Relaxed crystal structures

Li2Si3O7 (Pbcm), relaxed in r2SCAN:
{"group": "Pbcm", "cell": {"a": 5.977, "b": 4.87, "c": 19.673}, "sites": [["Li", "8e", 0.1446, 0.0595, 0.0438], ["Si", "4d", 0.1514, 0.5824, 0.25], ["Si", "8e", 0.3536, 0.5546, 0.1039], ["O", "4d", 0.0758, 0.9011, 0.25], ["O", "8e", 0.1602, 0.0458, 0.5552], ["O", "8e", 0.2995, 0.5154, 0.1839], ["O", "8e", 0.4121, 0.6186, 0.5899]]}

K2Te3O7 (P-1), relaxed in r2SCAN:
{"group": "P-1", "cell": {"a": 6.809, "b": 9.063, "c": 10.216, "alpha": 95.63, "beta": 94.68, "gamma": 132.03}, "sites": [["K", "2i", 0.0032, 0.3537, 0.1571], ["K", "2i", 0.3404, 0.6113, 0.5554], ["Te", "2i", 0.2146, 0.8485, 0.2418], ["Te", "2i", 0.1373, -0.0067, 0.6611], ["Te", "2i", 0.6057, 0.7239, 1.0038], ["O", "2i", 0.1555, 0.9809, 0.3667], ["O", "2i", -0.1448, 0.72, 0.6159], ["O", "2i", 0.1329, 0.6546, 0.3323], ["O", "2i", 0.3091, 0.6717, 0.0416], ["O", "2i", 0.1312, 0.0173, 0.8517], ["O", "2i", 0.3631, 0.4138, 0.8787], ["O", "2i", 0.601, 0.0581, 0.2995]]}
